Relaxed structures from a DFT study of these cases:
- an O vacancy with 2 N in place of 2 O beside it near the interface of amorphous HfO2 on amorphous InGa3Zn2O8
- an O vacancy near the interface of amorphous HfO2 on amorphous InGa3Zn2O8

They can include metastable forms and reference structures, such as a clean host or a free molecule. Learned potentials proposed many of the starting structures, and made any amorphous part.

A periodic cell (Ga30Hf40In10N2O157Zn20, charge +4), relaxed in r2SCAN:
259
Lattice="11 0 0 0 11 0 0 0 25.96" pbc="T T T"
O 6.332 8.368 0.019
Ga 0.887 4.919 0.179
O 0.63 1.436 0.481
Ga 1.863 9.395 0.564
O 4.424 10.935 0.645
O 4.574 5.741 0.746
Zn 4.896 1.843 0.936
O 0.544 8.124 0.861
O 3.481 8.456 0.918
In 9.708 2.425 1.046
O 10.328 5.881 0.962
O 7.757 9.93 1.358
O 1.902 5.625 1.621
O 7.271 5.851 1.742
Zn 7.351 0.818 1.792
Zn 7.168 7.951 1.793
In 9.846 9.801 1.878
O 1.091 10.399 1.947
Zn 5.78 4.561 2.02
O 3.262 1.974 2.068
O 6.281 2.622 2.15
Ga 4.599 9.773 2.11
Ga 1.475 1.338 2.174
Zn 2.76 3.863 2.231
Ga 0.57 6.833 2.296
O 9.117 7.768 2.396
O 9.401 0.866 2.493
O 9.002 3.705 2.53
In 3.551 6.797 2.454
O 0.916 3.168 2.591
Ga 9.011 5.584 2.561
O 5.355 8.093 2.836
O 5.866 0.059 3.034
O 1.785 7.871 3.243
O 4.201 4.747 3.283
O 3.423 10.197 3.471
Zn 4.159 1.065 3.639
Zn 7.62 2.944 3.592
O 10.725 5.798 3.588
Ga 1.571 9.71 3.71
O 10.382 9.635 4.048
O 1.229 0.761 4.055
Ga 0.443 4.166 4.079
O 8.319 5.988 4.349
In 10.15 0.816 4.52
In 9.149 7.914 4.544
Ga 6.814 10.634 4.532
O 3.765 6.858 4.722
Ga 5.62 7.807 4.683
O 7.203 8.873 4.768
O 8.115 0.923 5.006
O 10.424 2.988 5.1
Ga 3.736 4.946 5.085
O 3.748 2.087 5.171
O 6.835 3.502 5.196
O 1.894 4.681 5.226
O 1.758 9.398 5.587
Ga 7.431 5.145 5.686
O 6.066 6.369 5.73
Ga 2.882 8.019 5.834
In 2.022 1.204 5.947
O 5.909 0.272 6.025
Zn 5.28 2.709 6.129
O 4.651 8.669 6.318
O 9.857 7.805 6.521
O 10.915 0.281 6.568
Zn 0.108 9.27 6.612
Ga 7.564 1.104 6.801
O 4.385 4.404 6.763
Ga 10.583 3.291 6.896
Zn 1.713 5.259 7.105
Ga 4.776 10.344 7.122
O 1.222 2.543 7.338
O 3.119 0.111 7.413
O 8.191 5.161 7.419
O 2.209 7.197 7.351
Zn 5.669 7.173 7.375
O 10.837 5 7.516
O 6.455 2.271 7.688
O 9.24 2.275 7.707
Ga 9.602 6.399 7.671
O 8.414 10.715 7.766
Ga 10.075 0.562 8.22
O 7.17 7.655 8.453
Ga 4.47 4.461 8.651
Ga 7.423 9.417 8.697
O 0.42 9.681 8.658
O 5.804 10.347 8.659
In 7.822 3.509 8.819
O 2.546 4.678 8.845
Zn 2.318 2.558 8.854
O 4.567 6.519 8.86
Ga 2.13 10.486 8.86
Ga 2.998 7.488 8.985
Zn 5.639 1.248 9.35
O 4.19 2.665 9.389
O 10.039 7.016 9.407
O 3.386 9.245 9.422
O 6.122 4.545 9.625
O 1.973 0.932 9.939
Ga 10.512 8.724 10.016
O 10.114 0.785 10.085
O 7.401 1.73 10.154
In 6.26 6.637 10.221
O 8.657 9.472 10.186
N 0.047 4.556 10.407
Ga 1.846 5.273 10.462
O 2.009 7.094 10.481
O 0.114 3.362 10.727
Ga 8.441 0.349 10.765
O 8.493 4.17 10.894
Ga 9.435 5.862 10.867
Ga 4.51 9.737 10.898
O 6.046 8.729 11.016
O 4.921 0.49 11.113
O 8.022 6.933 11.327
Zn 0.772 0.424 11.375
In 3.683 2.129 11.484
Zn 6.675 3.359 11.506
O 2.658 4.092 11.617
O 0.382 9.211 11.605
Ga 7.692 8.71 11.902
O 5.134 6.248 11.951
O 10.785 6.233 12.07
In 9.549 2.71 12.222
Ga 1.834 8.083 12.274
O 3.39 9.155 12.281
O 8.11 10.537 12.441
O 2.31 1.172 12.639
O 5.073 3.426 12.608
Ga 3.954 5.009 12.559
O 7.637 2.164 12.802
O 10.667 1.037 12.889
O 2.375 6.323 13.007
Zn 5.839 7.184 13.401
Zn 9.83 10.375 13.533
O 7.47 8.124 13.675
O 10.382 3.773 13.767
Hf 0.384 5.454 13.794
Zn 4.042 9.677 13.998
Hf 7.192 0.829 14.232
O 1.652 8.23 14.342
Hf 1.569 1.028 14.423
O 4.314 5.24 14.428
O 7.373 4.842 14.732
Zn 8.584 7.061 14.768
O 4.745 7.957 14.84
Hf 3.04 6.796 14.944
O 5.577 1.892 14.965
Hf 5.67 3.887 14.955
O 5.673 10.444 14.977
O 0.154 10.526 15.028
O 8.521 10.605 15.099
N 10.09 6.008 15.226
O 2.829 10.615 15.232
O 8.4 2.157 15.345
O 1.692 5.292 15.403
O 2.883 2.21 15.484
Hf 9.087 4.127 15.61
O 0.349 1.962 15.781
Hf 9.731 0.841 16.219
Hf 1.209 9.271 16.243
Hf 4.389 0.792 16.295
O 7.686 7.568 16.45
Hf 6.048 8.878 16.416
O 2.389 7.554 16.734
O 10.703 8.015 16.85
O 5.519 4.099 16.914
O 10.813 4.06 16.952
Hf 0.493 6.088 16.974
Hf 1.71 2.978 17.087
O 8.318 4.556 17.392
O 4.571 9.872 17.4
O 5.254 7.331 17.524
O 5.873 1.221 17.618
O 10.006 10.383 17.617
O 2.023 10.151 17.822
O 3.422 1.94 17.909
O 9.36 1.88 17.947
Hf 6.757 5.832 17.856
Hf 8.954 8.518 17.912
O 7.253 9.738 17.908
O 2.018 4.809 18.017
Hf 3.491 8.199 18.458
O 0.928 1.833 18.562
Hf 5.247 2.945 18.756
O 10.639 5.814 18.828
Hf 9.994 3.696 18.875
O 8.046 6.945 18.915
O 1.56 7.662 19.135
Hf 6.459 0.143 19.345
Hf 10.083 0.513 19.318
Hf 2.626 0.536 19.354
O 5.925 4.904 19.363
O 3.726 6.527 19.637
O 10 8.449 19.637
O 6.894 2.217 19.776
Hf 1.702 5.714 19.894
O 4.625 0.999 19.98
O 3.39 9.561 20.019
O 8.675 4.55 20.062
O 0.772 10.811 20.205
O 8.367 10.877 20.163
O 0.579 3.999 20.315
O 4.183 3.477 20.405
O 9.809 2.17 20.519
Hf 9.394 6.469 20.489
Hf 0.794 8.806 20.643
O 6.16 9.825 20.953
O 2.327 1.694 21.109
Hf 4.678 5.378 21.143
O 0.323 6.795 21.328
Hf 7.645 3.307 21.353
O 8.105 7.709 21.435
Hf 0.534 2.406 21.579
O 2.601 5.597 21.709
O 6.581 4.928 21.932
Hf 4.369 9.092 21.861
Hf 8.081 9.66 21.883
Hf 4.203 2.066 21.998
O 5.282 7.217 22.003
O 10.249 9.524 21.992
O 2.298 8.455 22.083
O 9.044 5.542 22.377
O 4.198 0.009 22.509
O 6.234 2.175 22.481
O 4.221 4.016 22.879
O 8.71 2.822 23.005
Hf 7.204 6.665 22.952
Hf 1.661 6.784 23.083
O 0.515 3.541 23.185
O 0.413 0.997 23.272
O 7.192 8.717 23.534
O 8.659 10.804 23.531
Hf 10.663 10.21 23.801
Hf 9.639 4.429 23.944
O 3.189 1.776 24.031
O 0.391 8.266 23.994
O 4.269 8.954 24.017
Hf 7.137 2.18 24.406
O 3.139 6.362 24.394
O 0.334 5.837 24.502
O 5.827 5.962 24.48
O 6.088 0.326 24.642
Hf 3.954 10.905 24.554
Hf 1.295 2.207 24.712
O 8.573 6.493 24.664
Hf 4.174 4.485 24.777
O 1.937 10.402 25.001
O 8.062 3.897 25.149
Hf 7.5 9.974 25.195
O 5.461 3.01 25.38
Hf 10.229 7.399 25.406
Hf 4.66 7.485 25.356
O 9.605 9.42 25.509
O 10.709 3.541 25.559
O 2.376 3.845 25.572
Zn 7.252 5.504 25.83
O 8.2 1.237 25.914

A periodic cell (Ga30Hf40In10N2O157Zn20, charge +4), relaxed in r2SCAN:
259
Lattice="11 0 0 0 11 0 0 0 25.96" pbc="T T T"
O 6.386 8.342 0.018
Ga 0.888 4.821 0.247
O 0.625 1.319 0.389
Ga 1.855 9.328 0.572
O 4.584 5.709 0.741
O 4.347 10.983 0.673
O 0.549 8.052 0.864
O 3.507 8.438 0.912
Zn 4.793 1.89 1.001
O 10.301 5.821 1.003
In 9.744 2.426 1.1
O 7.673 9.956 1.347
Zn 7.273 0.837 1.732
O 1.886 5.515 1.703
O 7.237 5.859 1.713
Zn 7.135 7.951 1.788
In 9.839 9.822 1.824
O 1.094 10.372 1.94
Ga 1.43 1.307 2.125
Zn 5.771 4.566 2.112
Ga 4.548 9.766 2.098
O 3.19 2.034 2.179
O 6.27 2.602 2.17
Ga 0.576 6.776 2.308
O 9.033 7.814 2.322
O 0.625 3.062 2.384
O 9.329 0.844 2.478
Ga 8.95 5.592 2.548
In 3.526 6.772 2.467
O 8.913 3.708 2.569
Zn 2.68 3.847 2.717
O 5.299 8.085 2.847
O 5.823 0.069 3.006
O 1.767 7.875 3.184
O 4.298 4.901 3.387
O 3.399 10.166 3.486
O 10.633 5.812 3.592
Zn 4.089 1.01 3.696
Zn 7.618 2.823 3.68
Ga 1.539 9.691 3.728
Ga 0.221 4.08 3.914
O 10.351 9.647 3.973
O 1.195 0.781 4.053
O 8.211 6.071 4.285
In 10.112 0.797 4.518
In 9.104 7.969 4.497
Ga 6.777 10.661 4.514
O 1.958 4.29 4.581
Ga 5.5 7.896 4.706
O 7.146 8.898 4.714
O 3.537 6.932 4.854
O 8.047 0.999 4.959
O 10.278 2.971 5.038
O 6.663 3.562 5.132
Ga 3.532 5.082 5.168
O 3.721 1.974 5.253
Ga 7.255 5.212 5.552
O 1.677 9.421 5.601
O 5.913 6.437 5.71
O 5.906 0.257 6.022
In 1.927 1.256 6.003
Zn 5.106 2.89 6.14
Ga 2.817 8.1 6.059
O 4.622 8.737 6.349
O 9.799 7.935 6.454
O 10.832 0.344 6.577
Zn 0.068 9.352 6.704
Ga 7.482 1.132 6.8
Ga 10.479 3.409 6.812
O 4.112 4.506 6.838
Ga 4.767 10.409 7.168
O 1.096 2.665 7.308
O 10.528 5.17 7.274
O 7.933 5.257 7.294
O 3.076 0.121 7.441
Zn 5.754 7.288 7.389
O 6.301 2.343 7.599
O 9.101 2.341 7.577
Ga 9.135 6.675 7.613
O 2.067 7.505 7.631
O 8.335 10.788 7.831
Zn 0.993 5.937 8.083
Ga 9.951 0.661 8.233
O 7.45 7.714 8.251
In 7.7 3.64 8.644
Ga 4.247 4.685 8.731
O 0.407 9.899 8.738
O 5.8 10.489 8.692
O 4.613 6.702 8.835
Ga 7.475 9.465 8.906
Ga 2.215 10.441 8.923
Zn 1.849 2.654 9.009
Zn 5.447 1.579 9.217
O 10.217 6.963 9.195
O 3.805 2.901 9.271
Ga 2.941 7.476 9.319
O 2.452 5.511 9.418
O 3.523 9.275 9.503
O 6.013 4.623 9.606
Ga 10.746 8.667 10.039
O 1.964 0.867 10.059
O 9.903 1.063 10.084
O 7.168 2.053 10.068
In 6.291 6.647 10.209
O 8.96 9.353 10.205
O 8.837 4.188 10.421
O 0.826 3.451 10.453
O 1.505 7.896 10.512
O 6.399 8.843 10.533
Ga 9.513 5.893 10.605
Ga 4.87 9.941 10.674
O 4.886 0.771 10.888
Ga 8.265 0.932 11.035
Zn 0.512 0.282 11.14
Ga 1.728 4.96 11.08
O 8.111 6.854 11.197
In 3.349 2.024 11.365
Zn 7.056 3.502 11.489
In 10.223 2.955 11.696
N 0.01 5.691 11.729
Ga 7.93 8.76 11.714
O 3.202 4.063 11.814
O 5.004 6.725 11.851
O 0.109 9.483 11.92
O 7.639 10.676 12.215
Ga 1.434 8.071 12.388
O 4.374 9.457 12.4
O 8.298 2.228 12.463
O 10.849 6.943 12.523
Ga 4.432 5.179 12.568
O 10.761 1.115 12.69
O 5.947 4.115 12.849
O 2.354 6.417 12.91
O 2.557 0.968 12.959
Zn 5.568 8.118 13.145
O 0.702 3.501 13.281
O 7.503 8.185 13.424
Zn 10.156 10.355 13.417
Zn 3.354 10.31 13.717
Hf 0.442 5.378 13.836
Hf 7.142 0.733 14.049
O 1.971 8.659 14.14
Hf 1.151 1.719 14.201
O 5.383 1.883 14.408
O 4.239 5.276 14.468
Zn 8.339 6.841 14.496
N 9.582 5.398 14.613
O 8.721 10.602 14.693
Hf 3.18 7.016 14.805
Hf 5.6 3.872 14.927
O 4.905 8.03 14.971
O 0.378 10.93 15.099
O 7.978 2.074 15.345
O 5.98 10.617 15.316
O 10.536 2.341 15.382
O 1.613 5.752 15.421
O 2.486 2.367 15.566
O 3.135 10.644 15.614
O 7.095 4.869 15.719
Hf 9.095 3.833 15.846
Hf 9.593 0.765 16.102
Hf 4.511 1.095 16.139
O 7.822 7.613 16.287
Hf 1.425 9.559 16.271
Hf 6.141 8.878 16.489
O 10.895 7.926 16.637
O 4.846 3.243 16.663
O 2.632 7.735 16.689
O 0.117 4.178 16.984
Hf 1.918 3.083 17.335
Hf 0.928 6.276 17.281
O 5.402 7.17 17.527
O 10.29 10.345 17.455
O 5.888 1.089 17.622
O 8.662 4.469 17.636
Hf 7.012 5.813 17.65
Hf 9.179 8.464 17.75
O 7.599 9.78 17.754
O 9.326 1.829 17.853
O 3.376 1.744 18.012
O 2.1 10.07 17.999
O 2.346 4.902 18.142
O 5.011 9.627 18.067
O 0.803 1.916 18.524
Hf 3.716 8.041 18.514
Hf 5.274 2.779 18.741
O 8.275 6.911 18.772
Hf 10.151 3.634 18.875
O 6.071 4.631 18.871
O 10.818 5.741 18.942
O 1.682 7.471 19.035
Hf 10.106 0.456 19.206
Hf 6.453 10.921 19.251
Hf 2.735 0.408 19.45
O 10.198 8.437 19.524
O 6.939 2.044 19.771
O 3.876 6.477 19.824
O 4.676 0.896 20.052
Hf 1.801 5.616 20.08
O 8.427 10.748 20.094
O 8.874 4.488 20.192
O 3.27 9.417 20.151
O 0.772 10.844 20.229
O 0.759 3.888 20.353
O 9.837 2.084 20.473
O 4.33 3.461 20.451
Hf 9.498 6.446 20.472
Hf 0.954 8.796 20.583
O 6.193 9.728 20.975
O 2.395 1.662 21.12
Hf 7.698 3.18 21.256
Hf 4.717 5.31 21.32
O 0.439 6.789 21.323
O 8.131 7.672 21.344
Hf 0.551 2.248 21.56
O 6.682 4.891 21.81
Hf 8.159 9.61 21.819
O 2.662 5.543 21.881
Hf 4.41 9.028 21.918
Hf 4.257 2.002 22.017
O 10.343 9.444 21.964
O 5.343 7.165 22.097
O 2.311 8.427 22.196
O 9.158 5.637 22.436
O 6.268 2.131 22.5
O 4.229 10.952 22.535
Hf 7.285 6.637 22.935
O 8.72 2.791 22.971
O 4.295 3.96 22.953
O 0.481 3.45 23.145
O 0.479 0.907 23.241
Hf 1.65 6.775 23.172
O 7.28 8.663 23.516
O 8.719 10.746 23.504
Hf 10.71 10.137 23.788
Hf 9.669 4.369 23.912
O 3.195 1.715 24.038
O 0.34 8.19 24.032
O 4.339 8.919 24.049
Hf 7.123 2.166 24.402
O 5.852 5.919 24.463
O 3.147 6.357 24.464
O 0.338 5.777 24.568
Hf 3.941 10.862 24.577
O 6.098 0.285 24.659
Hf 1.29 2.179 24.68
O 8.544 6.462 24.71
Hf 4.166 4.452 24.855
O 1.949 10.272 24.972
O 8.064 3.859 25.123
Hf 7.529 9.949 25.137
O 5.454 2.971 25.421
Hf 4.697 7.431 25.358
O 2.353 3.804 25.518
Hf 10.197 7.331 25.452
O 10.696 3.487 25.552
O 9.614 9.403 25.555
Zn 7.231 5.435 25.82
O 8.196 1.209 25.925

A periodic cell (Ga30Hf40In10N2O157Zn20, charge +3, net moment 1 μB), relaxed in r2SCAN:
259
Lattice="11 0 0 0 11 0 0 0 25.96" pbc="T T T"
O 6.331 8.372 0.018
Ga 0.885 4.924 0.174
O 0.641 1.457 0.504
Ga 1.851 9.421 0.592
O 4.565 5.754 0.749
O 4.408 10.953 0.65
O 0.517 8.161 0.862
O 3.47 8.473 0.917
Zn 4.883 1.859 0.961
O 10.325 5.9 0.952
In 9.717 2.443 1.072
O 7.763 9.946 1.347
O 1.889 5.64 1.615
O 7.267 5.876 1.746
Zn 7.351 0.837 1.783
Zn 7.164 7.974 1.807
In 9.841 9.82 1.904
Zn 5.77 4.586 2.038
O 1.08 10.425 1.983
O 3.252 1.993 2.094
O 6.283 2.648 2.143
Ga 4.587 9.796 2.118
Ga 1.464 1.36 2.215
Zn 2.741 3.881 2.267
Ga 0.551 6.853 2.29
O 9.116 7.793 2.424
O 9.398 0.889 2.513
O 8.989 3.732 2.54
In 3.53 6.819 2.46
O 0.897 3.187 2.618
Ga 8.998 5.613 2.587
O 5.34 8.116 2.833
O 5.856 0.087 3.026
O 1.764 7.905 3.22
O 4.183 4.778 3.29
O 3.416 10.212 3.489
Zn 7.61 2.962 3.606
O 10.713 5.816 3.584
Zn 4.129 1.071 3.68
Ga 1.562 9.739 3.751
O 1.236 0.794 4.112
Ga 0.425 4.194 4.111
O 10.346 9.686 4.078
O 8.313 6.032 4.367
Ga 6.803 10.67 4.53
In 10.148 0.851 4.567
In 9.133 7.957 4.582
O 3.722 6.885 4.716
Ga 5.58 7.849 4.69
O 7.177 8.906 4.755
O 8.095 0.972 5.007
O 10.416 3.007 5.133
Ga 3.696 4.983 5.094
O 3.73 2.156 5.167
O 6.79 3.579 5.169
O 1.866 4.704 5.243
O 1.687 9.369 5.602
Ga 7.409 5.2 5.701
O 6.025 6.404 5.726
Ga 2.829 8.013 5.857
O 5.884 0.296 6.011
In 1.993 1.376 6.019
Zn 5.25 2.792 6.13
O 4.606 8.697 6.288
O 9.806 7.896 6.569
O 10.915 0.388 6.655
Zn 0.056 9.367 6.663
Ga 7.54 1.132 6.808
O 4.295 4.454 6.79
Ga 10.537 3.353 6.937
Ga 4.734 10.366 7.094
Zn 1.699 5.232 7.193
O 3.07 0.124 7.368
O 1.229 2.729 7.403
O 10.787 5.094 7.434
O 8.154 5.221 7.429
O 2.164 7.199 7.367
Zn 5.633 7.22 7.375
O 6.428 2.325 7.64
O 9.214 2.321 7.748
Ga 9.569 6.47 7.715
O 8.403 10.762 7.772
Ga 10.018 0.618 8.343
O 7.159 7.712 8.418
O 5.769 10.365 8.623
Ga 4.386 4.456 8.681
Ga 7.41 9.469 8.716
O 0.333 9.808 8.73
In 7.777 3.564 8.815
Ga 2.103 10.553 8.839
O 4.53 6.596 8.851
O 2.521 4.809 9.021
Ga 2.94 7.512 9
Zn 2.013 2.775 9.15
Zn 5.556 1.276 9.256
O 4.078 2.645 9.346
O 3.342 9.292 9.402
O 10.046 7.062 9.454
O 6.056 4.571 9.575
O 1.92 0.961 9.959
O 7.274 1.748 10.084
Ga 10.435 8.786 10.067
O 9.979 0.901 10.246
In 6.242 6.629 10.159
O 8.615 9.521 10.203
O 0.266 3.425 10.473
O 1.93 7.228 10.503
N 0.193 4.738 10.749
O 8.568 4.134 10.831
Ga 1.96 5.396 10.755
Ga 4.491 9.704 10.884
Ga 8.284 0.469 10.972
Ga 9.529 5.886 10.968
O 6.023 8.695 11.037
O 4.985 0.437 11.089
O 7.974 6.86 11.259
Zn 0.861 0.353 11.423
In 3.769 2.066 11.438
Zn 6.899 3.214 11.54
O 2.843 4.02 11.666
O 0.322 9.344 11.663
O 5.052 6.274 11.887
Ga 7.706 8.612 11.887
In 9.876 2.66 11.959
Ga 1.747 8.132 12.279
O 3.368 9.14 12.28
O 10.452 6.763 12.364
Ga 4.219 4.825 12.519
O 8.154 10.36 12.518
O 7.989 1.827 12.565
O 5.314 3.304 12.614
O 2.481 1.093 12.663
O 2.185 6.294 12.885
O 10.856 1.031 12.964
Zn 5.751 7.227 13.326
Zn 9.986 10.29 13.426
O 10.269 3.853 13.612
Hf 0.242 5.56 13.7
O 7.42 8.021 13.666
Zn 4.055 9.65 13.987
Hf 7.311 0.722 14.192
O 1.65 8.239 14.311
Hf 1.639 1 14.403
O 4.288 5.16 14.366
Zn 8.559 6.989 14.73
O 7.344 4.722 14.76
Hf 2.981 6.731 14.822
O 4.702 7.904 14.834
O 5.693 1.825 14.944
Hf 5.642 3.814 15.007
O 5.727 10.382 14.954
O 0.213 10.496 15.03
O 8.593 10.525 15.099
O 8.474 2.078 15.26
O 1.619 5.303 15.314
N 10.039 5.949 15.289
O 2.878 10.583 15.257
O 2.972 2.197 15.474
Hf 9.112 4.062 15.573
O 0.408 1.955 15.736
Hf 9.802 0.788 16.174
Hf 1.248 9.22 16.234
Hf 4.46 0.745 16.268
O 7.701 7.512 16.447
Hf 6.067 8.807 16.386
O 2.429 7.494 16.671
O 10.735 7.977 16.832
O 10.828 3.998 16.946
Hf 0.488 6.033 16.93
O 5.491 4.05 16.951
Hf 1.744 2.925 17.073
O 8.323 4.473 17.386
O 4.615 9.832 17.384
O 5.283 7.281 17.526
O 5.91 1.189 17.619
O 10.044 10.337 17.596
O 2.069 10.063 17.833
O 9.396 1.831 17.907
O 3.449 1.878 17.899
Hf 6.786 5.779 17.857
Hf 8.976 8.477 17.879
O 7.276 9.69 17.884
O 2.038 4.763 17.974
Hf 3.512 8.155 18.42
O 0.965 1.751 18.528
Hf 5.256 2.897 18.77
Hf 9.984 3.658 18.847
O 10.654 5.772 18.815
O 8.068 6.904 18.902
O 1.582 7.62 19.113
Hf 6.485 0.097 19.324
Hf 2.654 0.484 19.338
Hf 10.113 0.474 19.288
O 5.957 4.857 19.378
O 3.736 6.469 19.606
O 10.013 8.411 19.616
O 6.914 2.177 19.781
Hf 1.715 5.671 19.858
O 4.647 0.969 19.976
O 3.438 9.511 20.002
O 8.692 4.519 20.068
O 8.39 10.836 20.134
O 0.796 10.763 20.187
O 0.604 3.952 20.281
O 4.182 3.449 20.405
O 9.836 2.127 20.492
Hf 9.407 6.441 20.476
Hf 0.806 8.764 20.615
O 6.176 9.805 20.947
O 2.334 1.655 21.097
Hf 4.681 5.356 21.132
Hf 7.636 3.292 21.35
O 0.333 6.764 21.312
O 8.113 7.687 21.423
Hf 0.545 2.381 21.565
O 2.604 5.577 21.689
O 6.582 4.913 21.941
Hf 4.382 9.076 21.853
Hf 8.094 9.639 21.865
Hf 4.201 2.045 21.998
O 5.282 7.199 21.987
O 10.258 9.501 21.975
O 2.308 8.435 22.065
O 9.049 5.534 22.375
O 6.228 2.166 22.485
O 4.207 10.993 22.509
O 4.218 4.003 22.879
Hf 7.207 6.654 22.947
O 8.71 2.809 22.994
Hf 1.669 6.767 23.066
O 0.51 3.522 23.174
O 0.415 0.984 23.272
O 7.185 8.709 23.518
O 8.661 10.791 23.509
Hf 10.664 10.195 23.782
Hf 9.644 4.416 23.931
O 3.183 1.761 24.022
O 0.409 8.259 23.983
O 4.264 8.946 24.018
Hf 7.131 2.183 24.411
O 3.144 6.359 24.383
O 0.335 5.83 24.488
O 5.826 5.965 24.483
O 6.091 0.321 24.65
Hf 3.953 10.895 24.558
Hf 1.294 2.196 24.718
O 8.572 6.507 24.657
Hf 4.175 4.486 24.772
O 1.933 10.415 25.017
O 8.048 3.914 25.123
Hf 7.505 9.964 25.18
O 5.452 3.006 25.381
Hf 10.235 7.401 25.392
Hf 4.657 7.484 25.366
O 9.599 9.414 25.482
O 10.703 3.544 25.561
O 2.37 3.846 25.555
Zn 7.262 5.519 25.835
O 8.211 1.258 25.912
